Relaxed structures from a DFT study of F on O's site in amorphous In-Ga-Zn oxide (In:Ga:Zn = 2:3:1)

They can include metastable forms and reference structures, such as a clean host or a free molecule. Learned potentials proposed many of the starting structures, and made any amorphous part.

A periodic cell (FGa36In24O101Zn12, charge +1), relaxed in r2SCAN:
174
Lattice="12.983 0 0 0 12.983 0 0 0 12.983" pbc="T T T"
O 0.18 4.202 0.03
Ga 8.889 4.351 0.069
O 2.858 11.659 0.13
In 2.069 9.708 0.199
Ga 4.776 12.154 0.205
Ga 9.778 8.699 0.477
O 5.371 10.009 0.505
O 6.552 12.351 0.636
In 7.627 1.097 0.787
Ga 6.178 6.216 0.798
Ga 11.955 5.262 0.921
Ga 4.882 3.206 0.959
O 12.687 7.002 0.992
Zn 7.244 10.617 0.981
O 0.174 12.551 0.956
Zn 1.72 3.416 1.098
Zn 12.029 11.059 1.11
O 8.767 3.01 1.344
O 4.158 0.519 1.411
O 11.176 9.456 1.445
In 2.101 0.041 1.598
O 11.733 2.454 1.627
O 5.645 4.763 1.733
O 3.151 8.796 1.712
In 2.275 6.859 1.832
O 9.388 0.221 1.93
O 6.274 7.614 1.937
O 9.136 7.858 1.987
Ga 4.944 8.877 1.959
O 0.675 9.754 2.037
Ga 10.123 1.927 2.161
O 1.766 4.893 2.33
Ga 12.354 8.276 2.351
O 1.483 1.881 2.486
O 6.814 1.654 2.741
O 4.222 2.858 2.657
O 11.678 5.245 2.733
Ga 5.089 1.094 2.936
O 7.872 10.666 2.878
Ga 12.692 2.083 3.114
O 3.712 6.633 3.325
Ga 9.198 11.989 3.299
O 8.334 5.365 3.369
O 0.756 7.287 3.401
Ga 9.468 9.054 3.379
O 2.468 11.885 3.396
In 7.783 3.371 3.451
Ga 0.418 5.243 3.493
Zn 7.194 6.944 3.524
In 4.613 4.781 3.63
Ga 1.48 10.338 3.573
O 5.225 9.378 3.723
O 5.375 12.197 3.716
In 10.145 6.203 3.813
O 9.664 2.501 3.86
O 11.154 8.092 3.875
O 10.316 10.632 3.851
Ga 6.415 10.744 4.031
O 11.768 0.811 4.09
Zn 2.458 2.414 4.189
O 0.121 3.487 4.263
O 4.074 1.174 4.58
O 8.374 8.126 4.63
Ga 3.78 12.307 4.651
O 6.203 3.838 4.841
O 2.285 9.175 4.827
O 0.243 10.987 4.828
O 5.828 6.462 4.942
In 4.18 7.923 4.909
O 8.852 12.849 4.885
O 3.348 3.914 5.144
Ga 10.082 1.261 5.224
Ga 1.141 7.536 5.247
Zn 11.547 10.025 5.277
O 0.709 5.649 5.362
O 10.758 5.117 5.507
In 0.005 0.013 5.631
O 1.459 1.496 5.697
Ga 12.481 4.333 5.815
O 7.039 10.647 5.757
In 5.271 2.27 6.013
O 2.688 6.977 6.244
In 7.139 8.425 6.308
O 0.022 8.614 6.303
O 3.426 11.684 6.327
Ga 7.713 12.282 6.285
O 9.03 2.376 6.377
Ga 2.721 5.109 6.388
Ga 6.255 5.221 6.373
O 11.194 0.593 6.632
O 6.584 0.738 6.562
In 1.628 10.278 6.624
Ga 9.971 3.901 6.678
O 5.063 8.621 6.731
O 10.676 10.597 6.994
O 11.739 3.317 7.083
O 7.313 6.517 7.236
Ga 1.925 2.239 7.332
O 4.451 5.392 7.294
O 0.472 11.801 7.333
O 3.741 1.701 7.44
O 6.323 3.502 7.432
O 1.704 4.105 7.582
F 12.749 6.243 7.843
Ga 10.605 12.281 7.844
O 8.745 12.548 7.81
Ga 3.847 12.873 7.812
Ga 12.204 8.018 7.854
Zn 4.598 10.204 7.908
In 7.902 1.634 8.043
O 10.399 7.888 7.959
O 9.262 4.663 8.088
O 7.965 9.197 8.117
O 2.763 9.356 8.12
Zn 9.025 6.528 8.216
Ga 9.747 9.6 8.221
In 4.037 7.381 8.255
O 5.324 11.928 8.399
O 0.847 1.466 8.588
In 11.77 2.015 8.709
In 5.044 4.138 8.985
Ga 0.753 12.595 8.977
O 2.654 12.35 9.059
O 12.797 9.124 9.165
O 11.704 12.893 9.225
O 9.677 2.034 9.302
In 0.71 5.177 9.426
O 5.223 9.045 9.437
O 2.272 6.952 9.579
Ga 7.043 9.434 9.668
O 6.808 1.142 9.776
Zn 8.808 4.081 9.805
O 4.914 6.133 9.848
O 10.063 10.429 9.819
In 1.754 8.977 9.948
O 12.408 3.615 9.975
Ga 6.062 12.467 10.03
O 6.82 4.199 10.19
O 9.062 6.163 10.25
O 4.324 2.682 10.294
O 7.253 11.1 10.443
O 2.203 4.455 10.664
O 12.35 6.37 10.696
O 0.831 11.754 10.682
In 6.929 6.211 10.845
In 11.766 9.8 10.918
Zn 2.911 11.782 10.921
Zn 6.196 2.466 11.047
Ga 9.752 1.705 11.138
O 7.116 8.278 11.109
Ga 2.822 2.834 11.311
In 3.348 6.048 11.333
Ga 10.576 6.464 11.25
O 3.21 9.65 11.324
O 4.74 12.402 11.334
In 9.127 11.45 11.468
O 9.063 3.335 11.563
O 11.53 1.652 11.674
Ga 12.801 3.025 11.664
In 5.135 8.886 11.666
O 1.317 1.85 11.828
O 0.567 9.137 11.827
O 10.595 8.206 11.875
In 12.716 12.966 11.939
O 8.78 0.445 12
Zn 0.324 7.185 12.145
O 11.235 11.42 12.167
O 5.058 6.843 12.417
O 2.188 7.024 12.727
O 7.599 5.63 12.8
O 6.163 2.391 12.933
O 10.432 5.413 12.867
O 8.708 10.085 12.949
O 3.354 3.56 12.968

A periodic cell (FGa36In24O101Zn12, charge +1), relaxed in HSE06:
174
Lattice="12.983 0 0 0 12.983 0 0 0 12.983" pbc="T T T"
O 0.17 4.165 0.038
Ga 8.886 4.342 0.071
O 2.876 11.656 0.142
In 2.08 9.72 0.198
Ga 4.774 12.177 0.196
Ga 9.768 8.73 0.476
O 5.383 9.982 0.505
O 6.547 12.353 0.607
In 7.622 1.086 0.781
Ga 6.164 6.202 0.8
Ga 11.959 5.248 0.904
O 0.206 12.533 0.927
Ga 4.885 3.188 0.963
O 12.668 6.987 0.982
Zn 7.24 10.62 0.978
Zn 1.731 3.418 1.104
Zn 12.046 11.044 1.094
O 8.765 2.997 1.343
O 4.154 0.519 1.419
O 11.18 9.449 1.449
In 2.107 0.037 1.603
O 11.711 2.411 1.645
O 5.629 4.751 1.729
O 3.152 8.783 1.684
In 2.278 6.86 1.835
O 9.368 0.206 1.951
O 6.238 7.579 1.954
O 9.07 7.903 1.951
Ga 4.939 8.866 1.959
O 0.675 9.75 2.039
Ga 10.103 1.905 2.181
O 1.753 4.906 2.321
Ga 12.343 8.253 2.337
O 1.48 1.871 2.486
O 6.804 1.651 2.718
O 4.22 2.855 2.661
O 11.692 5.206 2.713
Ga 5.088 1.092 2.942
O 7.825 10.695 2.879
Ga 12.694 2.081 3.115
O 3.705 6.628 3.32
Ga 9.17 11.959 3.305
In 7.768 3.361 3.436
O 8.336 5.351 3.355
O 0.75 7.291 3.39
Ga 9.468 8.993 3.39
O 2.452 11.895 3.401
Ga 0.419 5.242 3.493
Zn 7.193 6.936 3.534
In 4.617 4.781 3.631
Ga 1.458 10.352 3.576
O 5.203 9.369 3.723
O 5.354 12.194 3.725
In 10.161 6.111 3.797
O 11.111 7.994 3.818
O 9.628 2.481 3.873
O 10.277 10.585 3.864
Ga 6.387 10.737 4.037
O 11.774 0.827 4.112
Zn 2.481 2.424 4.186
O 0.124 3.486 4.26
O 4.098 1.182 4.595
O 8.319 8.15 4.633
Ga 3.765 12.321 4.651
O 6.206 3.811 4.82
O 2.263 9.192 4.825
O 0.228 11.023 4.822
O 5.795 6.422 4.927
In 4.168 7.909 4.904
O 8.869 12.824 4.896
O 3.34 3.95 5.137
Ga 10.083 1.247 5.229
Ga 1.117 7.541 5.237
Zn 11.528 10.125 5.306
O 0.649 5.667 5.352
O 10.736 5.065 5.502
In 0.022 0.041 5.642
O 1.473 1.506 5.693
Ga 12.469 4.317 5.802
O 7.015 10.66 5.762
In 5.309 2.265 6.027
O 2.663 6.982 6.208
In 7.134 8.447 6.323
O 0.014 8.631 6.299
O 3.423 11.69 6.322
Ga 7.719 12.277 6.285
O 9.053 2.346 6.417
Ga 2.733 5.126 6.398
Ga 6.238 5.24 6.37
O 11.204 0.575 6.625
O 6.625 0.753 6.587
In 1.632 10.279 6.615
Ga 9.976 3.875 6.708
O 5.056 8.61 6.722
O 10.685 10.598 7.03
O 11.75 3.313 7.093
O 7.323 6.531 7.204
Ga 1.946 2.255 7.321
O 4.43 5.447 7.318
O 0.49 11.803 7.323
O 3.753 1.698 7.422
O 6.283 3.567 7.407
O 1.719 4.116 7.583
O 8.765 12.518 7.81
Ga 3.847 12.878 7.802
F 12.772 6.274 7.873
Ga 12.204 8.04 7.85
Zn 4.589 10.21 7.901
Ga 10.629 12.285 7.852
O 10.404 7.9 7.968
In 7.963 1.564 8.078
O 9.289 4.669 8.105
O 7.963 9.204 8.127
O 2.752 9.363 8.117
Zn 9.025 6.529 8.211
Ga 9.743 9.601 8.243
In 4.045 7.405 8.271
O 5.321 11.937 8.395
O 0.859 1.466 8.556
In 11.797 2.019 8.716
In 5.06 4.185 8.985
O 2.664 12.355 9.048
Ga 0.773 12.604 8.966
O 12.799 9.113 9.187
O 11.729 12.905 9.217
O 9.707 2.019 9.316
In 0.71 5.183 9.444
O 5.219 9.061 9.435
O 2.291 6.98 9.588
Ga 7.032 9.449 9.671
O 6.817 1.141 9.778
Zn 8.806 4.098 9.818
O 10.07 10.426 9.835
O 4.928 6.158 9.858
In 1.758 8.991 9.949
O 12.435 3.608 9.974
Ga 6.059 12.47 10.025
O 6.824 4.221 10.19
O 4.328 2.736 10.275
O 9.058 6.178 10.26
O 7.263 11.115 10.428
O 2.208 4.488 10.676
O 12.347 6.356 10.72
O 0.856 11.781 10.674
In 6.935 6.221 10.863
In 11.759 9.772 10.929
Zn 2.915 11.798 10.917
Zn 6.187 2.483 11.036
O 7.095 8.286 11.101
Ga 9.778 1.712 11.153
Ga 2.833 2.861 11.302
In 3.352 6.079 11.323
Ga 10.572 6.465 11.265
O 3.214 9.642 11.327
O 4.74 12.417 11.327
In 9.135 11.461 11.46
O 9.082 3.336 11.564
O 11.557 1.638 11.666
Ga 12.828 3.006 11.656
In 5.132 8.881 11.674
O 1.343 1.853 11.782
O 0.581 9.148 11.829
O 10.59 8.207 11.884
In 12.721 12.95 11.93
O 8.81 0.446 12.006
Zn 0.336 7.195 12.152
O 11.255 11.406 12.153
O 5.06 6.844 12.414
O 2.191 6.997 12.736
O 7.585 5.611 12.805
O 6.161 2.377 12.927
O 10.425 5.407 12.872
O 8.715 10.118 12.937
O 3.359 3.526 12.973

A periodic cell (Ga36In24O102Zn12), relaxed in r2SCAN:
174
Lattice="12.983 0 0 0 12.983 0 0 0 12.983" pbc="T T T"
O 0.187 4.221 0.062
Ga 8.872 4.346 0.097
O 2.862 11.646 0.09
In 2.089 9.681 0.217
Ga 4.769 12.166 0.174
Ga 9.724 8.747 0.537
O 5.35 9.992 0.528
O 6.548 12.35 0.579
In 7.607 1.093 0.807
Ga 6.191 6.245 0.808
Ga 4.908 3.271 0.922
O 0.145 12.58 0.913
Ga 11.955 5.241 1.001
Zn 7.207 10.625 1.026
Zn 1.778 3.438 1.118
O 12.612 7.003 1.081
Zn 12.055 11.051 1.114
O 4.155 0.518 1.375
O 8.749 3.007 1.368
O 11.133 9.489 1.505
O 11.718 2.427 1.585
In 2.099 12.972 1.555
O 5.728 4.769 1.753
O 3.117 8.822 1.807
O 9.353 0.218 1.944
In 2.161 6.875 1.956
O 6.243 7.601 1.992
O 9.039 7.914 2.015
Ga 4.92 8.871 1.995
O 0.66 9.843 1.955
Ga 10.12 1.91 2.164
O 1.518 1.827 2.355
O 1.635 4.903 2.376
Ga 12.311 8.32 2.401
O 4.196 2.898 2.581
O 6.779 1.668 2.741
O 11.645 5.14 2.814
Ga 5.039 1.129 2.907
O 7.819 10.697 2.909
Ga 12.723 1.937 3.016
Ga 9.181 11.979 3.319
O 3.679 6.6 3.357
O 0.762 7.586 3.42
Ga 9.417 9.042 3.435
O 2.43 11.859 3.376
In 7.79 3.369 3.466
O 8.389 5.365 3.491
Ga 1.509 10.251 3.541
Ga 0.309 4.848 3.624
In 4.628 4.769 3.621
Zn 7.219 6.933 3.553
O 5.316 12.214 3.713
O 5.225 9.364 3.758
O 9.685 2.512 3.856
O 11.092 8.083 3.917
O 10.261 10.615 3.92
O 11.73 0.687 3.972
In 10.212 6.156 3.984
Ga 6.361 10.774 4.063
Zn 2.302 2.415 4.226
O 0.312 3.159 4.281
O 4.021 1.213 4.53
Ga 3.708 12.348 4.638
O 8.328 8.138 4.688
O 6.211 3.83 4.838
O 0.233 10.891 4.792
In 4.167 7.907 4.934
O 2.347 9.197 4.874
O 8.802 12.876 4.875
O 5.811 6.437 4.963
O 3.394 3.871 5.143
Ga 10.076 1.252 5.196
O 0.646 5.663 5.248
Ga 1.119 7.531 5.237
Zn 11.542 9.945 5.309
In 12.937 12.899 5.546
O 1.546 1.219 5.698
O 10.865 5.248 5.726
O 6.985 10.68 5.789
In 5.207 2.295 5.992
O 2.653 6.939 6.242
O 0.008 8.586 6.327
O 3.431 11.686 6.319
Ga 7.673 12.317 6.289
O 9.052 2.39 6.354
Ga 2.771 5.08 6.371
Ga 6.263 5.217 6.392
In 7.108 8.438 6.351
O 11.193 0.569 6.558
O 6.554 0.787 6.553
Ga 12.658 4.804 6.573
In 1.617 10.26 6.619
Ga 10.053 3.876 6.669
O 5.035 8.599 6.768
O 10.64 10.613 6.987
O 11.782 3.289 7.11
Ga 1.851 2.173 7.246
O 1.543 4.046 7.33
O 4.411 5.39 7.346
O 7.295 6.516 7.274
O 0.425 11.759 7.314
O 3.699 1.725 7.436
O 6.288 3.516 7.432
Ga 10.582 12.308 7.804
O 8.727 12.602 7.795
Ga 3.828 12.889 7.783
O 12.781 6.114 7.904
O 10.392 7.87 7.931
Ga 12.227 7.857 7.873
Zn 4.576 10.216 7.907
In 7.892 1.693 8.015
O 9.224 4.609 8.06
O 7.967 9.217 8.12
O 2.744 9.355 8.141
Zn 9.063 6.484 8.177
Ga 9.769 9.578 8.214
In 4.004 7.391 8.317
O 5.311 11.947 8.379
O 0.842 1.468 8.597
In 11.782 2.053 8.777
Ga 0.735 12.588 8.932
In 5.035 4.149 9.018
O 2.639 12.338 9.024
O 12.745 9.043 9.182
O 11.679 12.908 9.194
O 9.67 2.049 9.316
O 5.225 9.073 9.45
In 0.628 5.32 9.612
O 2.288 7.016 9.701
Ga 7.052 9.447 9.671
O 6.816 1.153 9.756
Zn 8.827 4.08 9.811
O 10.021 10.382 9.838
O 4.913 6.139 9.895
In 1.707 9.028 9.966
Ga 6.057 12.482 10.002
O 12.415 3.643 10.057
O 6.831 4.197 10.193
O 4.331 2.672 10.309
O 9.076 6.143 10.257
O 7.242 11.118 10.438
O 2.256 4.488 10.566
O 0.828 11.747 10.639
In 6.941 6.216 10.83
O 12.297 6.425 10.858
In 11.707 9.722 10.923
Zn 2.902 11.789 10.895
Zn 6.209 2.457 11.038
Ga 9.742 1.709 11.147
O 7.119 8.283 11.11
Ga 2.821 2.883 11.3
O 3.202 9.643 11.336
O 4.73 12.41 11.302
In 3.341 6.056 11.425
Ga 10.516 6.463 11.356
In 9.108 11.454 11.472
O 11.538 1.626 11.644
O 9.086 3.349 11.584
Ga 12.799 3.006 11.733
In 5.136 8.9 11.667
O 1.354 1.892 11.856
O 10.519 8.211 11.945
O 0.541 9.165 11.854
In 12.677 12.912 11.897
O 8.778 0.453 12.015
O 11.214 11.377 12.152
Zn 0.301 7.244 12.271
O 5.049 6.876 12.455
O 7.601 5.647 12.796
O 2.165 7.038 12.831
O 6.173 2.409 12.921
O 3.389 3.723 12.921
O 10.415 5.403 12.956
O 8.669 10.125 12.973

A periodic cell (FGa36In24O101Zn12, charge -1), relaxed in r2SCAN:
174
Lattice="12.983 0 0 0 12.983 0 0 0 12.983" pbc="T T T"
O 0.148 4.171 0.054
Ga 8.828 4.373 0.136
O 2.851 11.643 0.139
In 2.058 9.69 0.22
Ga 4.785 12.127 0.219
Ga 9.707 8.778 0.461
O 5.383 10.048 0.514
O 6.562 12.387 0.616
Ga 6.118 6.233 0.72
In 7.628 1.127 0.834
Ga 4.847 3.182 0.891
O 0.175 12.522 0.894
Ga 11.896 5.17 1.022
O 12.598 6.925 1.014
Zn 7.285 10.678 1.037
Zn 1.7 3.418 1.128
Zn 12.05 11.015 1.087
O 8.806 2.941 1.319
O 4.163 0.492 1.412
O 11.168 9.422 1.426
In 2.089 0.049 1.58
O 5.432 4.816 1.597
O 11.732 2.497 1.722
O 3.149 8.785 1.738
In 2.311 6.83 1.896
O 6.191 7.578 1.922
O 8.885 8.107 1.932
O 9.408 0.199 1.985
Ga 4.946 8.903 1.956
O 0.655 9.735 2.02
Ga 10.128 1.901 2.227
O 1.756 4.87 2.397
Ga 12.308 8.2 2.351
O 1.449 1.866 2.492
O 4.167 2.814 2.579
O 6.824 1.73 2.758
O 11.66 5.184 2.84
O 8.448 5.408 2.791
Ga 5.115 1.11 2.927
O 7.833 10.764 2.925
Ga 12.683 2.109 3.212
O 3.739 6.591 3.416
Zn 7.361 6.972 3.351
O 0.759 7.295 3.386
Ga 9.52 8.996 3.406
O 2.436 11.893 3.38
Ga 9.205 11.996 3.381
Ga 1.476 10.325 3.548
In 7.88 3.505 3.55
In 4.524 4.691 3.552
Ga 0.386 5.199 3.578
O 5.226 9.38 3.727
O 5.339 12.203 3.71
O 11.099 7.966 3.811
O 9.683 2.496 3.923
O 10.312 10.6 3.894
O 11.745 0.816 4.138
In 10.059 5.983 4.092
Ga 6.39 10.762 4.075
Zn 2.418 2.394 4.196
O 0.207 3.452 4.395
O 4.075 1.2 4.562
Ga 3.743 12.344 4.634
O 6.111 3.848 4.67
O 8.465 8.053 4.667
O 2.316 9.202 4.801
O 0.231 10.953 4.81
In 4.301 7.882 4.948
O 6.113 6.595 5.039
O 8.866 12.87 4.962
O 3.336 3.874 5.165
Ga 1.207 7.56 5.209
Zn 11.552 10 5.304
Ga 10.067 1.325 5.356
O 8.558 4.798 5.399
O 0.848 5.668 5.364
In 12.939 12.919 5.632
O 1.495 1.316 5.652
O 11.107 5.294 5.741
O 7.002 10.651 5.791
In 5.234 2.351 5.979
Ga 12.673 4.273 6.075
Ga 6.872 5.141 6.136
O 2.748 7.034 6.207
Ga 2.576 5.107 6.331
In 7.169 8.233 6.338
O 0.035 8.603 6.272
O 3.425 11.696 6.313
Ga 7.67 12.283 6.309
O 6.548 0.772 6.578
O 9.081 2.387 6.569
In 1.673 10.263 6.603
O 11.184 0.491 6.681
Ga 9.827 4.154 6.766
O 5.091 8.57 6.812
O 10.688 10.514 7.029
O 11.562 3.228 7.062
Ga 1.874 2.158 7.254
O 6.288 3.651 7.277
O 1.329 3.975 7.296
O 0.462 11.729 7.347
O 3.709 1.719 7.426
O 7.401 6.442 7.477
O 3.883 5.293 7.635
Ga 12.203 8.009 7.811
O 8.725 12.504 7.847
Ga 3.857 12.883 7.791
F 12.895 6.277 7.884
Zn 4.634 10.173 7.924
Ga 10.586 12.19 7.901
O 10.41 7.781 7.965
In 7.918 1.568 8.077
Zn 9.248 6.145 8.133
O 7.938 9.229 8.078
O 2.758 9.356 8.146
Ga 9.729 9.485 8.216
In 3.946 7.329 8.263
O 5.319 11.927 8.391
O 0.809 1.422 8.543
In 11.728 1.986 8.67
In 5.068 4.186 8.911
Ga 0.763 12.566 8.963
O 2.669 12.383 9.059
O 12.766 9.079 9.172
O 11.682 12.872 9.274
O 9.666 2.101 9.373
In 0.656 5.212 9.537
O 5.229 9.095 9.493
Zn 8.933 4.054 9.632
O 2.237 6.994 9.684
Ga 7.064 9.424 9.658
O 6.797 1.124 9.781
O 10.051 10.404 9.781
O 4.98 6.151 9.893
O 12.392 3.592 9.984
O 6.93 4.156 10.004
In 1.721 9.021 9.975
Ga 6.046 12.452 10.032
O 9.164 6.051 10.187
O 4.371 2.744 10.289
O 7.259 11.105 10.424
O 2.216 4.459 10.628
In 7.02 6.187 10.689
O 0.85 11.7 10.653
O 12.326 6.365 10.771
In 11.711 9.715 10.919
Zn 2.913 11.764 10.923
Zn 6.253 2.527 11.01
O 7.164 8.245 11.08
Ga 9.744 1.795 11.228
Ga 2.825 2.818 11.252
In 3.356 6.07 11.34
Ga 10.562 6.414 11.333
O 4.736 12.37 11.34
O 3.191 9.644 11.353
In 9.13 11.51 11.411
O 9.062 3.436 11.558
O 11.521 1.643 11.744
O 1.311 1.813 11.722
Ga 12.803 2.993 11.675
In 5.164 8.915 11.66
O 10.5 8.183 11.874
O 0.532 9.107 11.858
In 12.688 12.922 11.873
O 8.785 0.482 12.017
O 11.23 11.379 12.13
Zn 0.32 7.152 12.226
O 4.948 6.959 12.453
O 7.508 5.603 12.702
O 2.159 6.945 12.798
O 6.175 2.413 12.897
O 3.284 3.482 12.94
O 10.391 5.407 12.947
O 8.688 10.182 12.898

A periodic cell (FGa36In24O101Zn12, charge -1), relaxed in HSE06:
174
Lattice="12.983 0 0 0 12.983 0 0 0 12.983" pbc="T T T"
O 0.139 4.149 0.054
Ga 8.816 4.348 0.111
O 2.866 11.647 0.146
In 2.077 9.705 0.231
Ga 4.784 12.148 0.208
Ga 9.705 8.803 0.498
O 5.392 10.032 0.512
O 6.561 12.393 0.583
Ga 6.113 6.223 0.712
In 7.624 1.124 0.821
Ga 4.857 3.17 0.89
O 0.204 12.517 0.879
Ga 11.891 5.147 1.016
O 12.559 6.908 1.02
Zn 7.277 10.688 1.038
Zn 1.715 3.432 1.121
Zn 12.081 10.998 1.089
O 8.805 2.928 1.304
O 4.165 0.491 1.419
O 11.174 9.419 1.464
In 2.1 0.046 1.585
O 5.431 4.807 1.586
O 11.713 2.478 1.715
O 3.164 8.772 1.72
In 2.323 6.835 1.911
O 6.179 7.551 1.925
O 8.851 8.143 1.947
O 9.397 0.186 1.995
Ga 4.956 8.891 1.953
O 0.669 9.736 2.012
Ga 10.118 1.88 2.229
O 1.747 4.887 2.385
Ga 12.29 8.169 2.361
O 1.455 1.865 2.47
O 4.179 2.814 2.578
O 6.825 1.724 2.734
O 11.677 5.149 2.833
O 8.455 5.396 2.826
Ga 5.122 1.107 2.929
O 7.788 10.794 2.928
Ga 12.691 2.105 3.186
O 3.754 6.578 3.409
Zn 7.37 6.975 3.36
O 0.758 7.307 3.381
Ga 9.514 8.955 3.444
O 2.418 11.902 3.385
Ga 9.178 11.977 3.381
In 7.878 3.489 3.547
In 4.551 4.686 3.547
Ga 1.461 10.332 3.549
Ga 0.394 5.189 3.579
O 5.219 9.364 3.727
O 5.312 12.197 3.713
O 11.058 7.882 3.791
O 9.668 2.483 3.918
O 10.271 10.571 3.921
O 11.756 0.823 4.112
In 10.085 5.902 4.09
Ga 6.362 10.76 4.084
Zn 2.438 2.402 4.177
O 0.221 3.439 4.377
O 4.1 1.211 4.568
O 6.125 3.82 4.644
Ga 3.723 12.365 4.635
O 8.402 8.095 4.688
O 2.298 9.215 4.803
O 0.207 10.963 4.789
In 4.314 7.861 4.941
O 6.099 6.575 5.044
O 8.851 12.864 4.953
O 3.349 3.897 5.144
Ga 1.201 7.564 5.205
Ga 10.056 1.314 5.348
Zn 11.535 10.071 5.338
O 8.566 4.772 5.416
O 0.83 5.676 5.356
O 1.518 1.28 5.612
In 12.947 12.924 5.598
O 11.111 5.242 5.748
O 6.961 10.676 5.801
In 5.252 2.357 5.989
Ga 12.675 4.221 6.063
Ga 6.888 5.159 6.128
O 2.755 7.026 6.168
Ga 2.549 5.093 6.309
O 0.052 8.607 6.288
O 3.425 11.694 6.305
Ga 7.657 12.294 6.298
In 7.156 8.242 6.366
O 11.184 0.449 6.617
O 6.572 0.802 6.603
O 9.077 2.357 6.583
In 1.689 10.264 6.598
Ga 9.826 4.12 6.788
O 5.077 8.545 6.826
O 11.556 3.176 7.05
O 10.7 10.507 7.068
Ga 1.879 2.13 7.211
O 6.195 3.747 7.244
O 1.309 3.918 7.204
O 0.479 11.727 7.317
O 3.707 1.698 7.399
O 7.429 6.46 7.458
O 3.734 5.295 7.717
Ga 12.224 8.023 7.825
O 8.738 12.477 7.83
Ga 3.857 12.875 7.782
F 12.929 6.293 7.932
Zn 4.639 10.169 7.939
Ga 10.602 12.203 7.872
O 10.435 7.794 7.979
In 7.976 1.504 8.109
Zn 9.262 6.168 8.137
O 7.946 9.234 8.094
In 3.874 7.33 8.241
O 2.749 9.342 8.15
Ga 9.734 9.483 8.245
O 5.32 11.939 8.392
O 0.817 1.409 8.509
In 11.762 2.004 8.691
In 5.048 4.25 8.907
Ga 0.764 12.562 8.938
O 2.667 12.357 9.035
O 12.768 9.08 9.204
O 11.693 12.88 9.232
O 9.696 2.079 9.375
O 5.248 9.169 9.529
Zn 8.926 4.064 9.616
In 0.642 5.276 9.626
O 2.212 7.034 9.721
Ga 7.078 9.455 9.674
O 6.813 1.126 9.786
O 10.044 10.365 9.826
O 4.973 6.211 9.867
O 12.43 3.609 9.985
O 6.913 4.198 9.992
In 1.717 9.057 9.992
Ga 6.052 12.457 10.031
O 9.16 6.066 10.204
O 4.368 2.795 10.264
O 7.29 11.136 10.423
O 0.861 11.732 10.642
O 2.223 4.507 10.657
In 7.019 6.208 10.691
O 12.306 6.391 10.823
In 11.698 9.681 10.947
Zn 2.917 11.786 10.914
Zn 6.241 2.552 10.986
O 7.158 8.254 11.077
Ga 9.764 1.79 11.224
Ga 2.837 2.855 11.245
In 3.359 6.12 11.334
O 4.736 12.384 11.332
Ga 10.538 6.421 11.369
O 3.189 9.643 11.364
In 9.147 11.51 11.429
O 9.06 3.422 11.535
O 11.552 1.627 11.701
O 1.339 1.828 11.684
Ga 12.83 2.979 11.666
In 5.167 8.924 11.66
O 10.492 8.182 11.922
O 0.539 9.133 11.88
In 12.696 12.905 11.878
O 8.825 0.478 12.028
O 11.253 11.363 12.13
Zn 0.325 7.186 12.267
O 4.963 6.962 12.433
O 7.5 5.589 12.694
O 2.163 6.93 12.82
O 6.177 2.408 12.881
O 3.297 3.455 12.944
O 8.703 10.205 12.918
O 10.379 5.378 12.952
